Relaxed structures from a DFT study of these cases, among others:
- a parallel bilayer of SnS2 on ZrS2 in AbC AbC stacking; sites lettered from the bottom, anions in capitals, strained to a common lattice
- a parallel bilayer of SnS2 on ZrS2 in AbC BcA stacking; sites lettered from the bottom, anions in capitals, strained to a common lattice
- a parallel bilayer of SnS2 on ZrS2 midway between AbC AbC and AbC BcA stacking; sites lettered from the bottom, anions in capitals, strained to a common lattice
- a parallel bilayer of SnS2 on ZrS2 in AbC CaB stacking; sites lettered from the bottom, anions in capitals, strained to a common lattice
- a parallel bilayer of SnS2 on ZrS2 sliding from AbC AbC to AbC BcA stacking; sites lettered from the bottom, anions in capitals, strained to a common lattice
- a parallel bilayer of SnS2 on ZrS2 with its upper layer shifted 1/6 of the cell's long diagonal from AbC CaB stacking; sites lettered from the bottom, anions in capitals, strained to a common lattice
- a parallel bilayer of SnS2 on ZrS2 with its upper layer shifted 5/12 of the cell's long diagonal from AbC CaB stacking; sites lettered from the bottom, anions in capitals, strained to a common lattice
- a parallel bilayer of SnS2 on ZrS2 with its upper layer shifted 7/12 of the cell's long diagonal from AbC CaB stacking; sites lettered from the bottom, anions in capitals, strained to a common lattice

They can include metastable forms, forms that only their symmetry keeps from distorting, and reference structures, such as a clean host or a free molecule. Many lattices were held, and may come from another functional.

A free-standing sheet (2 S and 1 Zr atoms), relaxed in r2SCAN+rVV10:
3
Lattice="3.1747 -1.8329 0 3.1747 1.8329 0 0 0 17" pbc="T T F"
S 0 0 7.053
Zr 2.116 0 8.5
S 4.233 0 9.947

A free-standing sheet (4 S, 1 Sn and 1 Zr atoms), relaxed in r2SCAN+rVV10:
6
Lattice="3.1747 -1.8329 0 3.1747 1.8329 0 0 0 24" pbc="T T F"
S 0 0 7.265
Zr 2.116 0 8.713
S 4.233 0 10.159
S 4.233 0 13.807
Sn 0 0 15.271
S 2.116 0 16.735

A free-standing sheet (4 S, 1 Sn and 1 Zr atoms), relaxed in r2SCAN+rVV10 with the layers' lateral shift held:
6
Lattice="3.1747 -1.8329 0 3.1747 1.8329 0 0 0 24" pbc="T T F"
S 0.001 0 7.396
Zr 2.119 0 8.843
S 4.23 0 10.29
S 5.3 0 13.676
Sn 1.055 0 15.141
S 3.169 0 16.605

A free-standing sheet (4 S, 1 Sn and 1 Zr atoms), relaxed in r2SCAN+rVV10:
6
Lattice="3.1747 -1.8329 0 3.1747 1.8329 0 0 0 24" pbc="T T F"
S 0 0 7.582
Zr 2.116 0 9.029
S 4.233 0 10.478
S 0 0 13.49
Sn 2.116 0 14.954
S 4.233 0 16.418

A free-standing sheet (4 S, 1 Sn and 1 Zr atoms), relaxed in r2SCAN+rVV10 with the layers' lateral shift held:
6
Lattice="3.1747 -1.8329 0 3.1747 1.8329 0 0 0 24" pbc="T T F"
S 6.349 0 7.546
Zr 2.115 0 8.993
S 4.235 0 10.441
S 0.523 0 13.526
Sn 2.648 0 14.99
S 4.766 0 16.454

A free-standing sheet (4 S, 1 Sn and 1 Zr atoms), relaxed in r2SCAN+rVV10 with the layers' lateral shift held:
6
Lattice="3.1747 -1.8329 0 3.1747 1.8329 0 0 0 24" pbc="T T F"
S 0 0 7.507
Zr 2.116 0 8.954
S 4.233 0 10.401
S 1.054 0 13.565
Sn 3.176 0 15.03
S 5.294 0 16.494

A free-standing sheet (4 S, 1 Sn and 1 Zr atoms), relaxed in r2SCAN+rVV10 with the layers' lateral shift held:
6
Lattice="3.1747 -1.8329 0 3.1747 1.8329 0 0 0 24" pbc="T T F"
S 0 0 7.513
Zr 2.117 0 8.96
S 4.232 0 10.408
S 1.587 0 13.559
Sn 3.704 0 15.024
S 5.82 0 16.487

A free-standing sheet (4 S, 1 Sn and 1 Zr atoms), relaxed in r2SCAN+rVV10:
6
Lattice="3.1747 -1.8329 0 3.1747 1.8329 0 0 0 24" pbc="T T F"
S 0 0 7.534
Zr 2.116 0 8.98
S 4.233 0 10.428
S 2.116 0 13.539
Sn 4.233 0 15.003
S 0 0 16.467

A free-standing sheet (4 S, 1 Sn and 1 Zr atoms), relaxed in r2SCAN+rVV10 with the layers' lateral shift held:
6
Lattice="3.1747 -1.8329 0 3.1747 1.8329 0 0 0 24" pbc="T T F"
S 6.349 0 7.386
Zr 2.114 0 8.833
S 4.236 0 10.28
S 3.169 0 13.686
Sn 5.293 0 15.151
S 1.062 0 16.615

A free-standing sheet (2 S and 1 Zr atoms), relaxed in rev-vdW-DF2:
3
Lattice="3.1761 -1.8337 0 3.1761 1.8337 0 0 0 17" pbc="T T F"
S 0 0 7.047
Zr 2.117 0 8.5
S 4.235 0 9.953

A free-standing sheet (2 S and 1 Sn atoms), relaxed in rev-vdW-DF2:
3
Lattice="3.1761 -1.8337 0 3.1761 1.8337 0 0 0 17" pbc="T T F"
S 0 0 7.01
Sn 2.117 0 8.5
S 4.235 0 9.99

A free-standing sheet (4 S, 1 Sn and 1 Zr atoms), relaxed in rev-vdW-DF2:
6
Lattice="3.1761 -1.8337 0 3.1761 1.8337 0 0 0 24" pbc="T T F"
S 0 0 7.286
Zr 2.117 0 8.739
S 4.235 0 10.191
S 4.235 0 13.733
Sn 0 0 15.225
S 2.117 0 16.715

A free-standing sheet (4 S, 1 Sn and 1 Zr atoms), relaxed in rev-vdW-DF2 with the layers' lateral shift held:
6
Lattice="3.1761 -1.8337 0 3.1761 1.8337 0 0 0 24" pbc="T T F"
S 0.001 0 7.412
Zr 2.12 0 8.865
S 4.231 0 10.319
S 5.304 0 13.606
Sn 1.055 0 15.099
S 3.169 0 16.589

A free-standing sheet (4 S, 1 Sn and 1 Zr atoms), relaxed in rev-vdW-DF2:
6
Lattice="3.1761 -1.8337 0 3.1761 1.8337 0 0 0 24" pbc="T T F"
S 0 0 7.6
Zr 2.117 0 9.053
S 4.235 0 10.509
S 0 0 13.419
Sn 2.117 0 14.91
S 4.235 0 16.399

A free-standing sheet (4 S, 1 Sn and 1 Zr atoms), relaxed in rev-vdW-DF2 with the layers' lateral shift held:
6
Lattice="3.1761 -1.8337 0 3.1761 1.8337 0 0 0 24" pbc="T T F"
S -0.001 0 7.563
Zr 2.116 0 9.016
S 4.237 0 10.471
S 0.521 0 13.456
Sn 2.649 0 14.947
S 4.77 0 16.437

A free-standing sheet (4 S, 1 Sn and 1 Zr atoms), relaxed in rev-vdW-DF2 with the layers' lateral shift held:
6
Lattice="3.1761 -1.8337 0 3.1761 1.8337 0 0 0 24" pbc="T T F"
S 0 0 7.523
Zr 2.117 0 8.975
S 4.235 0 10.43
S 1.053 0 13.496
Sn 3.178 0 14.988
S 5.297 0 16.478

A free-standing sheet (4 S, 1 Sn and 1 Zr atoms), relaxed in rev-vdW-DF2 with the layers' lateral shift held:
6
Lattice="3.1761 -1.8337 0 3.1761 1.8337 0 0 0 24" pbc="T T F"
S 0.001 0 7.524
Zr 2.118 0 8.976
S 4.234 0 10.431
S 1.587 0 13.495
Sn 3.706 0 14.987
S 5.824 0 16.476

A free-standing sheet (4 S, 1 Sn and 1 Zr atoms), relaxed in rev-vdW-DF2:
6
Lattice="3.1761 -1.8337 0 3.1761 1.8337 0 0 0 24" pbc="T T F"
S 0 0 7.543
Zr 2.117 0 8.994
S 4.235 0 10.45
S 2.117 0 13.477
Sn 4.235 0 14.968
S 0 0 16.457

A free-standing sheet (4 S, 1 Sn and 1 Zr atoms), relaxed in rev-vdW-DF2 with the layers' lateral shift held:
6
Lattice="3.1761 -1.8337 0 3.1761 1.8337 0 0 0 24" pbc="T T F"
S 6.351 0 7.399
Zr 2.115 0 8.851
S 4.238 0 10.305
S 3.169 0 13.62
Sn 5.296 0 15.112
S 1.063 0 16.602

A free-standing sheet (2 S and 1 Zr atoms), relaxed in optB86b-vdW:
3
Lattice="3.1712 -1.8309 0 3.1712 1.8309 0 0 0 17" pbc="T T F"
S 0 0 7.045
Zr 2.114 0 8.5
S 4.228 0 9.955

A free-standing sheet (2 S and 1 Sn atoms), relaxed in optB86b-vdW:
3
Lattice="3.1712 -1.8309 0 3.1712 1.8309 0 0 0 17" pbc="T T F"
S 0 0 7.01
Sn 2.114 0 8.5
S 4.228 0 9.99

A free-standing sheet (4 S, 1 Sn and 1 Zr atoms), relaxed in optB86b-vdW:
6
Lattice="3.1712 -1.8309 0 3.1712 1.8309 0 0 0 24" pbc="T T F"
S 0 0 7.282
Zr 2.114 0 8.737
S 4.228 0 10.193
S 4.228 0 13.736
Sn 0 0 15.229
S 2.114 0 16.719

A free-standing sheet (4 S, 1 Sn and 1 Zr atoms), relaxed in optB86b-vdW with the layers' lateral shift held:
6
Lattice="3.1712 -1.8309 0 3.1712 1.8309 0 0 0 24" pbc="T T F"
S 0.001 0 7.408
Zr 2.117 0 8.863
S 4.224 0 10.319
S 5.296 0 13.61
Sn 1.053 0 15.103
S 3.164 0 16.593

A free-standing sheet (4 S, 1 Sn and 1 Zr atoms), relaxed in optB86b-vdW:
6
Lattice="3.1712 -1.8309 0 3.1712 1.8309 0 0 0 24" pbc="T T F"
S 0 0 7.592
Zr 2.114 0 9.047
S 4.228 0 10.505
S 0 0 13.427
Sn 2.114 0 14.918
S 4.228 0 16.408

A free-standing sheet (4 S, 1 Sn and 1 Zr atoms), relaxed in optB86b-vdW with the layers' lateral shift held:
6
Lattice="3.1712 -1.8309 0 3.1712 1.8309 0 0 0 24" pbc="T T F"
S -0.001 0 7.556
Zr 2.113 0 9.011
S 4.23 0 10.469
S 0.52 0 13.462
Sn 2.645 0 14.954
S 4.762 0 16.444

A free-standing sheet (4 S, 1 Sn and 1 Zr atoms), relaxed in optB86b-vdW with the layers' lateral shift held:
6
Lattice="3.1712 -1.8309 0 3.1712 1.8309 0 0 0 24" pbc="T T F"
S 0 0 7.516
Zr 2.114 0 8.971
S 4.229 0 10.428
S 1.052 0 13.503
Sn 3.173 0 14.995
S 5.289 0 16.485

A free-standing sheet (4 S, 1 Sn and 1 Zr atoms), relaxed in optB86b-vdW with the layers' lateral shift held:
6
Lattice="3.1712 -1.8309 0 3.1712 1.8309 0 0 0 24" pbc="T T F"
S 0.001 0 7.518
Zr 2.115 0 8.972
S 4.227 0 10.429
S 1.585 0 13.501
Sn 3.7 0 14.993
S 5.814 0 16.483

A free-standing sheet (4 S, 1 Sn and 1 Zr atoms), relaxed in optB86b-vdW:
6
Lattice="3.1712 -1.8309 0 3.1712 1.8309 0 0 0 24" pbc="T T F"
S 0 0 7.536
Zr 2.114 0 8.99
S 4.228 0 10.448
S 2.114 0 13.483
Sn 4.228 0 14.975
S 0 0 16.464

A free-standing sheet (4 S, 1 Sn and 1 Zr atoms), relaxed in optB86b-vdW with the layers' lateral shift held:
6
Lattice="3.1712 -1.8309 0 3.1712 1.8309 0 0 0 24" pbc="T T F"
S 6.341 0 7.394
Zr 2.112 0 8.849
S 4.231 0 10.305
S 3.165 0 13.624
Sn 5.288 0 15.117
S 1.061 0 16.607

A free-standing sheet (2 S and 1 Zr atoms), relaxed in LDA:
3
Lattice="3.129 -1.8065 0 3.129 1.8065 0 0 0 17" pbc="T T F"
S 0 0 7.058
Zr 2.086 0 8.5
S 4.172 0 9.942

A free-standing sheet (4 S, 1 Sn and 1 Zr atoms), relaxed in LDA:
6
Lattice="3.129 -1.8065 0 3.129 1.8065 0 0 0 24" pbc="T T F"
S 0 0 7.362
Zr 2.086 0 8.804
S 4.172 0 10.247
S 4.172 0 13.69
Sn 0 0 15.166
S 2.086 0 16.639

A free-standing sheet (4 S, 1 Sn and 1 Zr atoms), relaxed in LDA with the layers' lateral shift held:
6
Lattice="3.129 -1.8065 0 3.129 1.8065 0 0 0 24" pbc="T T F"
S 0 0 7.501
Zr 2.088 0 8.942
S 4.169 0 10.387
S 5.224 0 13.551
Sn 1.04 0 15.027
S 3.123 0 16.501

A free-standing sheet (4 S, 1 Sn and 1 Zr atoms), relaxed in LDA:
6
Lattice="3.129 -1.8065 0 3.129 1.8065 0 0 0 24" pbc="T T F"
S 0 0 7.703
Zr 2.086 0 9.144
S 4.172 0 10.594
S 0 0 13.347
Sn 2.086 0 14.824
S 4.172 0 16.297

A free-standing sheet (4 S, 1 Sn and 1 Zr atoms), relaxed in LDA with the layers' lateral shift held:
6
Lattice="3.129 -1.8065 0 3.129 1.8065 0 0 0 24" pbc="T T F"
S -0.001 0 7.666
Zr 2.085 0 9.107
S 4.173 0 10.555
S 0.513 0 13.385
Sn 2.61 0 14.862
S 4.7 0 16.335

A free-standing sheet (4 S, 1 Sn and 1 Zr atoms), relaxed in LDA with the layers' lateral shift held:
6
Lattice="3.129 -1.8065 0 3.129 1.8065 0 0 0 24" pbc="T T F"
S 0 0 7.616
Zr 2.085 0 9.057
S 4.173 0 10.504
S 1.036 0 13.434
Sn 3.131 0 14.912
S 5.22 0 16.384

A free-standing sheet (4 S, 1 Sn and 1 Zr atoms), relaxed in LDA with the layers' lateral shift held:
6
Lattice="3.129 -1.8065 0 3.129 1.8065 0 0 0 24" pbc="T T F"
S 0 0 7.613
Zr 2.086 0 9.053
S 4.172 0 10.501
S 1.563 0 13.438
Sn 3.651 0 14.915
S 5.738 0 16.388

A free-standing sheet (4 S, 1 Sn and 1 Zr atoms), relaxed in LDA:
6
Lattice="3.129 -1.8065 0 3.129 1.8065 0 0 0 24" pbc="T T F"
S 0 0 7.631
Zr 2.086 0 9.07
S 4.172 0 10.518
S 2.086 0 13.421
Sn 4.172 0 14.898
S 0 0 16.37

A free-standing sheet (4 S, 1 Sn and 1 Zr atoms), relaxed in LDA with the layers' lateral shift held:
6
Lattice="3.129 -1.8065 0 3.129 1.8065 0 0 0 24" pbc="T T F"
S 6.257 0 7.48
Zr 2.085 0 8.922
S 4.173 0 10.366
S 3.125 0 13.571
Sn 5.216 0 15.048
S 1.046 0 16.521

A free-standing sheet (4 S, 1 Sn and 1 Zr atoms), relaxed in r2SCAN+rVV10 with the layers' lateral shift held:
6
Lattice="3.1747 -1.8329 0 3.1747 1.8329 0 0 0 24" pbc="T T F"
S 3.175 1.831 7.456
Zr 2.116 -0.002 8.904
S 4.233 0.003 10.351
S 1.055 0.451 13.615
Sn 3.176 0.461 15.08
S 5.293 0.463 16.544
